Relaxed structures: Pnma PdSi(111) on Fm-3m LaSb(100)

3 cells of PdSi(111) on 6 of LaSb(100), with [1-21] along [01-3]; the film is strained by −0.1% and −4.0% in the plane and +1.9% along its normal. The learned potential PET-MAD placed the film on the substrate, for up to three pairs of terminations. DFT then relaxed up to 6 Å on each side of the interface, with the rest of the substrate held and the rest of the film rigid, and the same atoms of each slab alone.

The interface (24 La, 60 Pd, 24 Sb and 60 Si atoms), relaxed in r2SCAN+rVV10:
168
Lattice="4.6235 9.2471 0 -9.2471 9.2471 0 0 0 38.4" pbc="T T F"
Sb -0.004 0.015 7.242
Sb -4.627 4.638 7.242
Sb -0.004 4.638 7.242
Sb -4.627 9.261 7.242
Sb -0.004 9.261 7.242
Sb -4.627 13.885 7.242
La -2.312 2.329 7.403
La -6.935 6.953 7.403
La -2.312 6.953 7.403
La 2.312 6.953 7.403
La -6.935 11.577 7.403
La -2.312 11.577 7.403
La 0.005 0.013 10.531
La -4.619 4.637 10.531
La 0.005 4.637 10.531
La -4.619 9.26 10.531
La 0.005 9.26 10.531
La -4.619 13.884 10.531
Sb -2.316 2.323 10.561
Sb -6.94 6.946 10.561
Sb -2.316 6.946 10.561
Sb 2.307 6.946 10.561
Sb -6.94 11.57 10.561
Sb -2.316 11.57 10.561
Sb -4.67 9.275 13.721
Sb -4.569 13.846 13.704
La -2.322 2.33 13.768
Sb -0.048 4.688 13.797
La -2.371 6.945 13.831
La 2.352 6.926 13.816
Sb 0.01 9.208 13.838
Sb -9.231 9.259 13.811
La -2.272 11.513 13.79
La -6.993 11.624 13.754
La -2.31 16.177 13.796
Sb -0.039 13.852 13.909
La -4.383 13.691 16.841
Sb -2.265 2.336 16.872
La -4.896 9.494 16.851
Sb 2.574 6.797 17.044
Sb -6.997 11.843 16.971
La 0.004 0.136 17.115
La -0.088 4.854 17.087
Sb -2.607 7.054 17.147
La 0.098 9.003 17.123
Sb -2.348 16.196 17.148
Sb -2.275 11.286 17.233
La 0.035 13.712 17.365
Pd -4.925 7.479 18.936
Pd -6.627 13.929 18.863
Pd -2.593 9.118 19.093
Pd 1.172 10.809 19.133
Pd -4.136 15.52 19.233
Pd -1.151 3.05 19.293
Si -2.192 5.117 19.742
Si -3.584 11.229 19.742
Si 3.954 8.259 19.897
Si 1.026 3.397 20.064
Si 1.262 6.026 20.206
Pd -0.836 7.111 20.177
Si -6.406 9.024 20.175
Pd -5.99 11.478 20.225
Pd -2.395 13.281 20.186
Si -2.011 15.676 20.224
Si -0.523 9.562 20.266
Pd -8.486 10.245 20.283
Si -0.288 12.153 20.291
Si -4.817 13.579 20.542
Pd -4.51 5.291 20.564
Pd 1.618 8.423 20.587
Si -3.232 7.361 20.665
Si 2.942 10.456 20.732
Pd -4.322 9.507 21.388
Pd -5.894 15.69 21.492
Pd -2.808 3.354 21.583
Pd -0.374 4.773 21.7
Pd -3.44 17.089 21.705
Pd -1.927 10.98 21.774
Si -1.398 6.914 22.522
Si -3.007 13.115 22.513
Si 0.115 0.73 22.564
Pd -7.851 12.009 22.649
Pd -0.169 8.967 22.77
Si -5.699 10.947 22.792
Pd -1.697 15.12 22.769
Si 1.679 5.236 22.898
Si 1.992 7.839 22.949
Si -6.004 8.372 22.892
Si -4.162 4.771 22.98
Si 0.157 11.429 22.952
Pd -3.856 7.243 23.093
Pd -5.405 13.39 23.067
Pd 2.31 10.305 23.169
Si -0.998 3.086 23.336
Si -2.582 9.261 23.339
Si -4.122 15.41 23.326
Pd -2.054 5.24 24.111
Pd 4.108 8.291 24.118
Pd -3.627 11.402 24.089
Pd 0.343 6.686 24.421
Pd -7.362 9.768 24.421
Pd -1.198 12.85 24.421
Si 0.875 2.693 25.178
Si -0.666 8.858 25.178
Si -2.208 15.023 25.178
Pd 2.158 4.695 25.422
Pd -5.548 7.777 25.422
Pd 0.617 10.86 25.422
Si -3.71 4.099 25.604
Si -3.394 6.657 25.583
Si 2.455 7.181 25.604
Si 2.771 9.739 25.583
Si -5.251 10.263 25.604
Si -4.935 12.822 25.583
Pd -1.557 2.979 25.77
Pd -3.099 9.144 25.77
Pd -4.64 15.309 25.77
Si -0.273 4.98 26.01
Si -7.979 8.063 26.01
Si -1.815 11.145 26.01
Pd 0.222 0.976 26.767
Pd -1.319 7.141 26.767
Pd -2.86 13.306 26.767
Pd -5.065 5.491 27.037
Pd 1.099 8.573 27.037
Pd -6.606 11.656 27.037
Si 1.594 4.559 27.849
Si -6.112 7.641 27.849
Si 0.053 10.723 27.849
Pd -3.277 3.469 27.98
Pd 2.888 6.552 27.98
Pd -4.818 9.634 27.98
Si -1.156 2.342 28.319
Si -3.003 5.968 28.288
Si -2.697 8.507 28.319
Si 3.162 9.051 28.288
Si -4.544 12.133 28.288
Si -4.239 14.671 28.319
Pd -0.847 4.835 28.378
Pd -2.388 10.999 28.378
Pd -3.93 17.164 28.378
Si 0.488 6.849 28.634
Si -7.218 9.931 28.634
Si -1.053 13.014 28.634
Pd 0.975 2.828 29.325
Pd -0.566 8.993 29.325
Pd -2.107 15.158 29.325
Pd -4.378 7.414 29.797
Pd 1.787 10.496 29.797
Pd -5.919 13.578 29.797
Si 2.288 6.379 30.496
Si -5.418 9.461 30.496
Si 0.747 12.544 30.496
Pd -2.669 5.378 30.663
Pd 3.496 8.461 30.663
Pd -4.21 11.543 30.663
Si -0.685 1.755 30.939
Si -0.628 4.161 30.931
Pd -0.156 6.579 30.898
Si -2.226 7.92 30.939
Pd -7.862 9.661 30.898
Si -2.17 10.326 30.931
Pd -1.697 12.743 30.898
Si -3.767 14.085 30.939
Si -3.711 16.491 30.931
Si -5.02 5.503 31.228
Si 1.144 8.585 31.228
Si -6.562 11.668 31.228

The strained slab of Pnma PdSi(111) alone (60 Pd and 60 Si atoms), relaxed in r2SCAN+rVV10:
120
Lattice="4.6235 9.2471 0 -9.2471 9.2471 0 0 0 25.6" pbc="T T F"
Pd -5.041 7.696 6.704
Pd 1.124 10.778 6.704
Pd -6.582 13.861 6.704
Pd -1.111 3.077 7.002
Pd -2.653 9.242 7.002
Pd -4.194 15.407 7.002
Si -2.226 5.121 7.395
Si 3.939 8.204 7.395
Si -3.767 11.286 7.395
Si 1.047 3.346 7.785
Si -0.494 9.51 7.785
Si -2.035 15.675 7.784
Si 1.241 5.987 7.871
Pd -0.879 7.112 7.892
Si -6.465 9.07 7.871
Pd -8.585 10.195 7.892
Si -0.3 12.152 7.871
Pd -2.42 13.277 7.892
Pd -4.554 5.28 8.175
Si -3.283 7.333 8.247
Pd 1.611 8.362 8.175
Si 2.881 10.415 8.247
Pd -6.095 11.445 8.175
Si -4.824 13.497 8.247
Pd -2.82 3.354 9.18
Pd -4.361 9.518 9.18
Pd -5.902 15.683 9.18
Pd -0.376 4.786 9.38
Pd -1.917 10.95 9.38
Pd -3.458 17.115 9.38
Si 0.1 0.731 10.184
Si -1.442 6.896 10.184
Si -2.983 13.061 10.184
Pd 1.358 2.781 10.38
Pd -0.183 8.946 10.38
Pd -1.724 15.111 10.38
Si -4.188 4.762 10.573
Si 1.683 5.25 10.551
Si 1.976 7.844 10.573
Si -6.022 8.332 10.551
Si -5.73 10.926 10.573
Si 0.142 11.415 10.551
Pd -3.866 7.211 10.731
Pd 2.298 10.293 10.731
Pd -5.408 13.375 10.731
Si -1.035 3.068 10.966
Si -2.577 9.233 10.966
Si -4.118 15.398 10.966
Pd -2.079 5.212 11.762
Pd 4.085 8.295 11.762
Pd -3.621 11.377 11.762
Pd 0.326 6.655 12.06
Pd -7.38 9.737 12.06
Pd -1.215 12.819 12.06
Si 0.857 2.662 12.817
Si -0.684 8.827 12.817
Si -2.225 14.992 12.817
Pd 2.14 4.664 13.06
Pd -5.565 7.746 13.06
Pd 0.599 10.829 13.06
Si -3.728 4.068 13.243
Si -3.411 6.626 13.222
Si 2.437 7.15 13.243
Si 2.753 9.709 13.222
Si -5.269 10.232 13.243
Si -4.953 12.791 13.222
Pd -1.575 2.949 13.409
Pd -3.116 9.113 13.409
Pd -4.657 15.278 13.409
Si -0.291 4.949 13.648
Si -7.997 8.032 13.648
Si -1.832 11.114 13.648
Pd 0.205 0.945 14.406
Pd -1.337 7.11 14.406
Pd -2.878 13.275 14.406
Pd -5.083 5.46 14.676
Pd 1.082 8.542 14.676
Pd -6.624 11.625 14.676
Si 1.577 4.528 15.487
Si -6.129 7.61 15.487
Si 0.035 10.692 15.487
Pd -3.295 3.438 15.619
Pd 2.87 6.521 15.619
Pd -4.836 9.603 15.619
Si -3.02 5.938 15.927
Si 3.145 9.02 15.927
Si -4.561 12.102 15.927
Si -1.174 2.311 15.957
Pd -0.865 4.804 16.017
Si -2.715 8.476 15.957
Pd -2.406 10.969 16.017
Si -4.256 14.641 15.957
Pd -3.947 17.133 16.017
Si 0.471 6.818 16.273
Si -7.235 9.9 16.273
Si -1.07 12.983 16.273
Pd 0.958 2.797 16.964
Pd -0.583 8.962 16.964
Pd -2.124 15.127 16.964
Pd -4.396 7.383 17.436
Pd 1.769 10.465 17.436
Pd -5.937 13.547 17.436
Si 2.271 6.348 18.134
Si -5.435 9.431 18.134
Si 0.73 12.513 18.134
Pd -2.687 5.348 18.302
Pd 3.478 8.43 18.302
Pd -4.228 11.512 18.302
Pd -0.174 6.548 18.537
Pd -7.879 9.63 18.537
Pd -1.715 12.712 18.537
Si -0.702 1.724 18.578
Si -0.646 4.13 18.57
Si -2.244 7.889 18.578
Si -2.187 10.295 18.57
Si -3.785 14.054 18.578
Si -3.728 16.46 18.57
Si -5.038 5.472 18.867
Si 1.127 8.554 18.867
Si -6.579 11.637 18.867

The interface (24 La, 60 Pd, 24 Sb and 60 Si atoms), relaxed in r2SCAN+rVV10:
168
Lattice="4.6235 9.2471 0 -9.2471 9.2471 0 0 0 38.4" pbc="T T F"
Sb -0.004 0.015 7.132
Sb -4.627 4.638 7.132
Sb -0.004 4.638 7.132
Sb -4.627 9.261 7.132
Sb -0.004 9.261 7.132
Sb -4.627 13.885 7.132
La -2.312 2.329 7.293
La -6.935 6.953 7.293
La -2.312 6.953 7.293
La 2.312 6.953 7.293
La -6.935 11.577 7.293
La -2.312 11.577 7.293
La 0.005 0.013 10.421
La -4.619 4.637 10.421
La 0.005 4.637 10.421
La -4.619 9.26 10.421
La 0.005 9.26 10.421
La -4.619 13.884 10.421
Sb -2.316 2.323 10.451
Sb -6.94 6.946 10.451
Sb -2.316 6.946 10.451
Sb 2.307 6.946 10.451
Sb -6.94 11.57 10.451
Sb -2.316 11.57 10.451
Sb -4.636 4.681 13.622
Sb -0.005 9.267 13.633
La -2.324 11.616 13.649
La -2.333 2.339 13.681
Sb -0.004 4.604 13.682
La 2.293 6.93 13.652
La -6.958 6.986 13.708
La -2.307 6.955 13.672
Sb -4.629 9.276 13.726
La -6.951 11.55 13.705
Sb -4.655 13.899 13.734
Sb 4.579 9.254 13.761
La -4.618 4.896 16.833
Sb 2.157 6.882 16.841
La -0.089 9.386 16.837
Sb -2.29 11.712 16.771
La -0.072 4.46 16.945
Sb -2.181 6.928 16.86
Sb -6.942 7.157 17.038
La -4.406 9.313 17.04
Sb -6.96 11.463 17.015
Sb 2.169 11.658 16.968
La 4.293 9.278 17.114
La -4.592 13.919 17.067
Pd -7.12 9.325 18.839
Pd 0.55 6.493 19.033
Pd -1.127 12.498 19.047
Si 1.071 2.227 19.448
Si -3.19 6.209 19.447
Si 2.877 6.809 19.434
Si -2.196 14.571 19.392
Si -3.475 3.75 19.643
Si -0.681 8.484 19.625
Pd -1.36 2.464 19.69
Pd -5.398 7.249 19.691
Si -4.855 12.243 19.8
Pd -6.978 13.54 19.833
Si 2.785 9.157 19.95
Pd 0.757 10.518 19.909
Si -5.046 9.847 20.006
Pd -4.504 14.798 20.125
Si -0.219 4.533 20.25
Pd -3.032 8.639 20.24
Si -1.802 10.658 20.299
Si -3.26 16.825 20.265
Pd -8.966 9.732 21.002
Pd -1.345 6.594 21.077
Pd -2.872 12.801 21.206
Pd -0.407 14.203 21.301
Pd 1.082 8.094 21.397
Pd -6.585 11.212 21.458
Si 1.605 4.098 22.128
Si -6.018 7.103 22.061
Si 0.074 10.2 22.168
Pd 1.404 12.226 22.243
Si -1.072 1.92 22.424
Pd 2.901 6.096 22.42
Pd -4.793 9.166 22.44
Si -2.987 5.437 22.501
Si 3.217 8.57 22.48
Si -2.626 8.016 22.606
Si -4.479 11.637 22.563
Si -4.192 14.245 22.595
Pd -0.805 4.367 22.736
Pd -3.872 16.705 22.708
Pd -2.325 10.504 22.796
Si 0.469 6.388 22.943
Si -1.01 12.545 22.936
Si -7.221 9.459 22.958
Pd 0.983 2.373 23.734
Pd -2.081 14.702 23.724
Pd -0.517 8.529 23.792
Pd -4.285 6.884 24.048
Pd 1.911 10.001 24.02
Pd -5.834 13.046 24.033
Si 2.383 5.982 24.798
Si -5.323 9.064 24.798
Si 0.842 12.146 24.798
Pd -2.498 4.901 25.042
Pd 3.666 7.983 25.042
Pd -4.039 11.066 25.042
Si -0.66 1.222 25.224
Si -0.344 3.781 25.203
Si -2.202 7.387 25.224
Si -1.885 9.946 25.203
Si -3.743 13.552 25.224
Si -3.427 16.11 25.203
Pd -0.049 6.268 25.39
Pd -7.755 9.35 25.39
Pd -1.59 12.433 25.39
Si -4.93 5.186 25.63
Si 1.235 8.269 25.63
Si -6.471 11.351 25.63
Pd 1.739 4.263 26.38
Pd -5.967 7.345 26.38
Pd 0.198 10.427 26.38
Pd -2.007 2.62 26.673
Pd -3.549 8.785 26.673
Pd -5.09 14.95 26.673
Si -3.078 4.772 27.443
Si 3.087 7.854 27.443
Si -4.619 10.936 27.443
Pd -0.231 0.604 27.637
Pd -1.773 6.769 27.637
Pd -3.314 12.933 27.637
Si 0.084 3.073 27.869
Si 0.373 5.654 27.905
Si -7.333 8.737 27.905
Si -1.457 9.237 27.869
Si -1.168 11.819 27.905
Si -2.998 15.402 27.869
Pd 0.671 8.127 28.024
Pd -7.035 11.209 28.024
Pd -0.87 14.291 28.024
Si -4.174 7.063 28.263
Si 1.991 10.145 28.263
Si -5.715 13.228 28.263
Pd 2.486 6.104 28.938
Pd -5.22 9.186 28.938
Pd 0.945 12.269 28.938
Pd -1.288 4.483 29.255
Pd -2.83 10.648 29.255
Pd -4.371 16.813 29.255
Si -2.36 6.626 30.135
Si 3.804 9.708 30.135
Si -3.902 12.79 30.135
Pd 0.395 2.506 30.306
Pd -1.146 8.67 30.306
Pd -2.687 14.835 30.306
Si 0.794 5.021 30.508
Pd -4.819 6.845 30.525
Si -6.912 8.103 30.508
Pd 1.345 9.927 30.525
Si -0.747 11.185 30.508
Pd -6.361 13.009 30.525
Si 0.847 7.406 30.664
Si -6.859 10.488 30.664
Si -0.694 13.571 30.664
Si -1.969 2.682 30.93
Si -3.51 8.847 30.93
Si -5.051 15.012 30.93
Pd -3.111 4.713 31.335
Pd 3.054 7.795 31.335
Pd -4.652 10.878 31.335

The strained slab of Pnma PdSi(111) alone (60 Pd and 60 Si atoms), relaxed in r2SCAN+rVV10:
120
Lattice="4.6235 9.2471 0 -9.2471 9.2471 0 0 0 25.6" pbc="T T F"
Pd 0.54 6.435 6.654
Pd -7.165 9.518 6.654
Pd -1.001 12.6 6.654
Si 0.943 2.307 7.028
Si -0.598 8.472 7.028
Si -2.139 14.636 7.028
Si -3.398 3.691 7.269
Si 2.767 6.773 7.269
Si -4.939 9.856 7.269
Si -3.373 6.086 7.468
Pd -5.446 7.389 7.489
Si 2.791 9.168 7.468
Pd 0.719 10.471 7.489
Si -4.915 12.251 7.468
Pd -6.987 13.554 7.489
Pd -1.409 2.449 7.674
Pd -2.95 8.613 7.674
Pd -4.491 14.778 7.674
Si -0.213 4.519 7.802
Si -1.754 10.684 7.802
Si -3.295 16.849 7.802
Pd -1.304 6.627 8.719
Pd -9.01 9.71 8.719
Pd -2.846 12.792 8.719
Pd 1.09 8.138 9.034
Pd -6.616 11.22 9.034
Pd -0.451 14.303 9.034
Si 1.603 4.074 9.745
Si -6.103 7.156 9.745
Si 0.062 10.239 9.745
Pd 2.899 6.104 9.96
Pd -4.807 9.186 9.96
Pd 1.357 12.269 9.96
Si -1.113 1.917 10.113
Si -2.958 5.484 10.107
Si -2.654 8.082 10.113
Si 3.206 8.566 10.107
Si -4.5 11.649 10.107
Si -4.196 14.247 10.113
Pd -0.802 4.377 10.344
Pd -2.343 10.542 10.344
Pd -3.885 16.706 10.345
Si 0.485 6.392 10.544
Si -7.221 9.475 10.544
Si -1.056 12.557 10.544
Pd 0.972 2.373 11.352
Pd -0.569 8.537 11.352
Pd -2.11 14.702 11.352
Pd -4.299 6.894 11.624
Pd 1.866 9.977 11.624
Pd -5.84 13.059 11.624
Si 2.356 5.971 12.385
Si -5.35 9.054 12.385
Si 0.815 12.136 12.385
Pd -2.525 4.891 12.629
Pd 3.639 7.973 12.629
Pd -4.067 11.056 12.629
Si -0.688 1.212 12.811
Si -0.371 3.771 12.79
Si -2.229 7.377 12.811
Si -1.913 9.935 12.79
Si -3.77 13.542 12.811
Si -3.454 16.1 12.79
Pd -0.076 6.258 12.976
Pd -7.782 9.34 12.976
Pd -1.617 12.423 12.976
Si -4.957 5.176 13.216
Si 1.208 8.258 13.216
Si -6.498 11.341 13.216
Pd 1.712 4.252 13.967
Pd -5.994 7.335 13.967
Pd 0.171 10.417 13.967
Pd -2.035 2.61 14.26
Pd -3.576 8.775 14.26
Pd -5.117 14.94 14.26
Si -3.105 4.761 15.03
Si 3.06 7.844 15.03
Si -4.646 10.926 15.03
Pd -0.259 0.594 15.223
Pd -1.8 6.758 15.223
Pd -3.341 12.923 15.223
Si 0.057 3.062 15.456
Si 0.346 5.644 15.492
Si -7.36 8.727 15.492
Si -1.484 9.227 15.456
Si -1.195 11.809 15.492
Si -3.025 15.392 15.456
Pd 0.644 8.117 15.611
Pd -7.062 11.199 15.611
Pd -0.897 14.281 15.611
Si -4.201 7.053 15.85
Si 1.963 10.135 15.85
Si -5.743 13.218 15.85
Pd 2.459 6.094 16.525
Pd -5.247 9.176 16.525
Pd 0.918 12.258 16.525
Pd -1.316 4.473 16.842
Pd -2.857 10.638 16.842
Pd -4.398 16.803 16.842
Si -2.388 6.616 17.722
Si 3.777 9.698 17.722
Si -3.929 12.78 17.722
Pd 0.368 2.495 17.893
Pd -1.173 8.66 17.893
Pd -2.715 14.825 17.893
Si 0.767 5.01 18.094
Pd -4.847 6.834 18.112
Si -6.939 8.093 18.094
Pd 1.318 9.917 18.112
Si -0.775 11.175 18.094
Pd -6.388 12.999 18.112
Si 0.82 7.396 18.25
Si -6.886 10.478 18.25
Si -0.721 13.56 18.25
Si -1.996 2.672 18.517
Si -3.537 8.837 18.517
Si -5.078 15.001 18.517
Pd -3.138 4.703 18.921
Pd 3.026 7.785 18.921
Pd -4.68 10.868 18.921

The interface (24 La, 60 Pd, 24 Sb and 60 Si atoms), relaxed in r2SCAN+rVV10:
168
Lattice="4.6235 9.2471 0 -9.2471 9.2471 0 0 0 38.4" pbc="T T F"
Sb -0.004 0.015 7.082
Sb -4.627 4.638 7.082
Sb -0.004 4.638 7.082
Sb -4.627 9.261 7.082
Sb -0.004 9.261 7.082
Sb -4.627 13.885 7.082
La -2.312 2.329 7.243
La -6.935 6.953 7.243
La -2.312 6.953 7.243
La 2.312 6.953 7.243
La -6.935 11.577 7.243
La -2.312 11.577 7.243
La 0.005 0.013 10.371
Sb -2.316 2.323 10.401
La -4.619 4.637 10.371
La 0.005 4.637 10.371
Sb -6.94 6.946 10.401
Sb -2.316 6.946 10.401
Sb 2.307 6.946 10.401
La -4.619 9.26 10.371
La 0.005 9.26 10.371
Sb -6.94 11.57 10.401
Sb -2.316 11.57 10.401
La -4.619 13.884 10.371
La -2.32 2.324 13.63
Sb 0.037 4.614 13.61
La -2.299 6.902 13.645
La 2.337 6.931 13.628
Sb -4.614 9.193 13.63
Sb -0.007 9.236 13.643
Sb -9.231 9.261 13.573
La -6.893 11.556 13.625
Sb -0.024 13.845 13.63
La -2.317 16.147 13.604
La -2.348 11.528 13.663
Sb -4.622 13.854 13.714
La -9.202 9.326 16.741
Sb -2.395 16.101 16.828
Sb -2.316 2.321 16.899
La 0.073 4.506 16.857
Sb -2.303 6.767 16.91
Sb 2.365 6.983 16.856
La -4.651 8.986 16.905
La 0.064 9.219 16.929
Sb -2.484 11.396 16.936
Sb -6.795 11.472 16.857
La -0.124 13.687 16.885
La -4.671 13.905 17.22
Si 0.792 2.496 19.182
Si -2.346 4.009 19.153
Si -5.398 16.564 19.184
Si -3.769 10.496 19.301
Pd -1.093 6.198 19.38
Si -6.689 8.089 19.354
Si -0.417 11.172 19.426
Si -3.517 6.612 19.503
Pd -2.517 12.538 19.524
Si -2.133 14.906 19.459
Si 1.117 4.968 19.596
Pd -8.783 9.373 19.647
Pd -6.268 10.627 19.562
Pd 1.418 7.521 19.677
Si -0.763 8.635 19.702
Si 2.631 9.657 19.848
Pd -0.028 13.781 19.901
Si -5.01 12.675 20.028
Pd -4.542 8.566 20.552
Pd -6.057 14.784 20.687
Pd 1.63 11.655 20.841
Pd -0.617 3.897 20.988
Pd -2.139 10.102 21.116
Pd -3.651 16.237 21.055
Si -1.661 6.072 21.732
Si -3.199 12.226 21.841
Si 4.493 9.153 21.915
Pd -8.035 11.149 21.965
Si 1.821 6.983 22.116
Pd -0.336 8.086 22.104
Si -5.89 10.037 22.058
Pd -1.901 14.236 22.081
Si 1.477 4.383 22.16
Si -6.178 7.479 22.19
Si -0.027 10.545 22.221
Pd -4.068 6.303 22.32
Si 0.262 13.106 22.278
Pd 2.117 9.422 22.488
Pd -5.608 12.528 22.457
Si -1.204 2.215 22.611
Si -2.827 8.318 22.569
Si -4.323 14.547 22.598
Pd -2.254 4.372 23.415
Pd -3.84 10.483 23.4
Pd -5.35 16.664 23.417
Pd 0.174 5.803 23.689
Pd -7.541 8.89 23.706
Pd -1.416 11.947 23.704
Si 0.651 1.804 24.462
Si -0.89 7.968 24.462
Si -2.431 14.133 24.462
Pd -5.772 6.888 24.706
Pd 0.393 9.97 24.706
Pd -7.313 13.053 24.706
Si -3.618 5.768 24.867
Si 2.231 6.291 24.888
Si 2.547 8.85 24.867
Si -5.475 9.374 24.888
Si -5.159 11.932 24.867
Si 0.689 12.456 24.888
Pd -1.781 2.09 25.053
Pd -3.322 8.255 25.053
Pd -4.864 14.42 25.053
Si -0.497 4.091 25.293
Si -2.038 10.255 25.293
Si -3.58 16.42 25.293
Pd 0.031 0.095 26.048
Pd -1.51 6.26 26.048
Pd -3.051 12.425 26.048
Pd 0.888 7.703 26.358
Pd -6.818 10.786 26.358
Pd -0.654 13.868 26.358
Si 1.376 3.689 27.119
Si -6.33 6.771 27.119
Si -0.165 9.854 27.119
Pd 2.679 5.697 27.358
Pd -5.027 8.779 27.358
Pd 1.138 11.861 27.358
Si -3.164 5.08 27.495
Si 3.001 8.162 27.495
Si -4.705 11.245 27.495
Si -1.33 1.486 27.56
Si -2.871 7.651 27.56
Si -4.412 13.816 27.56
Pd -1.024 3.956 27.68
Pd -2.566 10.121 27.68
Pd -4.107 16.285 27.68
Si 0.261 5.988 27.918
Si -7.445 9.07 27.918
Si -1.28 12.152 27.918
Pd 0.741 1.958 28.689
Pd -0.8 8.123 28.689
Pd -2.341 14.288 28.689
Pd -4.556 6.449 28.883
Pd 1.609 9.531 28.883
Pd -6.097 12.613 28.883
Si 2.092 5.551 29.837
Si -5.614 8.633 29.837
Si 0.55 11.716 29.837
Pd -2.805 4.506 29.88
Pd 3.36 7.589 29.88
Pd -4.346 10.671 29.88
Si -0.702 3.358 30.248
Pd -0.323 5.782 30.208
Si -2.442 6.894 30.164
Pd -8.029 8.865 30.208
Si -2.243 9.523 30.248
Si 3.723 9.976 30.164
Pd -1.864 11.947 30.208
Si -3.983 13.058 30.164
Si -3.784 15.687 30.248
Si 1.026 7.8 30.628
Si -6.68 10.883 30.628
Si -0.516 13.965 30.628
Pd 1.434 3.644 31.105
Pd -6.272 6.727 31.105
Pd -0.108 9.809 31.105
Pd -3.845 8.246 31.376
Pd 2.319 11.329 31.376
Pd -5.387 14.411 31.376

The strained slab of Pnma PdSi(111) alone (60 Pd and 60 Si atoms), relaxed in r2SCAN+rVV10:
120
Lattice="4.6235 9.2471 0 -9.2471 9.2471 0 0 0 25.6" pbc="T T F"
Si -2.303 4.323 6.693
Si -3.844 10.488 6.693
Si -5.386 16.653 6.693
Si 1.022 2.537 6.987
Si 1.07 4.96 6.994
Si -6.636 8.042 6.994
Si -0.519 8.702 6.987
Si -0.471 11.124 6.994
Si -2.06 14.867 6.987
Pd -0.984 6.327 7.058
Pd -8.69 9.41 7.058
Pd -2.525 12.492 7.058
Si -3.433 6.545 7.348
Pd 1.512 7.51 7.284
Si 2.732 9.627 7.348
Pd -6.194 10.592 7.284
Si -4.974 12.709 7.348
Pd -0.029 13.674 7.284
Pd -4.507 8.549 8.171
Pd 1.658 11.631 8.171
Pd -6.048 14.713 8.171
Pd -0.61 3.913 8.584
Pd -2.152 10.078 8.584
Pd -3.693 16.242 8.584
Si -1.655 6.03 9.311
Si 4.51 9.113 9.311
Si -3.196 12.195 9.311
Si 1.518 4.371 9.638
Si -6.188 7.454 9.638
Pd -0.342 8.06 9.564
Si -0.023 10.536 9.638
Pd -8.048 11.142 9.564
Pd -1.883 14.224 9.564
Si 1.829 6.934 9.651
Si -5.877 10.016 9.651
Si 0.288 13.099 9.651
Pd -4.055 6.322 9.924
Pd 2.11 9.405 9.924
Pd -5.596 12.487 9.924
Si -1.242 2.174 10.079
Si -2.783 8.338 10.079
Si -4.324 14.503 10.079
Pd -2.271 4.32 10.922
Pd -3.812 10.485 10.922
Pd -5.353 16.65 10.922
Pd 0.158 5.758 11.177
Pd -7.547 8.841 11.177
Pd -1.383 11.923 11.177
Si 0.644 1.761 11.947
Si -0.897 7.926 11.947
Si -2.438 14.09 11.947
Pd -5.778 6.845 12.191
Pd 0.386 9.928 12.191
Pd -7.319 13.01 12.191
Si -3.624 5.725 12.352
Si 2.224 6.249 12.373
Si 2.54 8.807 12.352
Si -5.482 9.331 12.373
Si -5.165 11.89 12.352
Si 0.683 12.414 12.373
Pd -1.788 2.047 12.539
Pd -3.329 8.212 12.539
Pd -4.87 14.377 12.539
Si -0.504 4.048 12.779
Si -2.045 10.213 12.779
Si -3.586 16.378 12.779
Pd 0.025 0.053 13.533
Pd -1.517 6.217 13.533
Pd -3.058 12.382 13.533
Pd 0.881 7.66 13.843
Pd -6.825 10.743 13.843
Pd -0.66 13.825 13.843
Si 1.369 3.646 14.604
Si -6.337 6.728 14.604
Si -0.172 9.811 14.604
Pd 2.673 5.654 14.844
Pd -5.033 8.736 14.844
Pd 1.132 11.819 14.844
Si -1.336 1.444 15.045
Si -3.171 5.037 14.98
Si -2.878 7.609 15.045
Si 2.994 8.12 14.98
Si -4.712 11.202 14.98
Si -4.419 13.773 15.045
Pd -1.031 3.913 15.166
Pd -2.572 10.078 15.166
Pd -4.113 16.243 15.166
Si 0.254 5.945 15.403
Si -7.451 9.027 15.403
Si -1.287 12.11 15.403
Pd 0.735 1.916 16.174
Pd -0.806 8.08 16.174
Pd -2.348 14.245 16.174
Pd -4.562 6.406 16.368
Pd 1.603 9.488 16.368
Pd -6.103 12.57 16.368
Si 2.085 5.508 17.323
Si -5.621 8.591 17.323
Si 0.544 11.673 17.323
Pd -2.812 4.464 17.366
Pd 3.353 7.546 17.366
Pd -4.353 10.628 17.366
Si -2.448 6.851 17.649
Si 3.716 9.933 17.649
Si -3.989 13.016 17.649
Si -0.708 3.315 17.734
Pd -0.33 5.74 17.694
Pd -8.036 8.822 17.694
Si -2.25 9.48 17.734
Pd -1.871 11.905 17.694
Si -3.791 15.645 17.734
Si 1.019 7.758 18.113
Si -6.687 10.84 18.113
Si -0.522 13.922 18.113
Pd 1.427 3.602 18.59
Pd -6.279 6.684 18.59
Pd -0.114 9.766 18.59
Pd -3.852 8.204 18.862
Pd 2.313 11.286 18.862
Pd -5.393 14.368 18.862
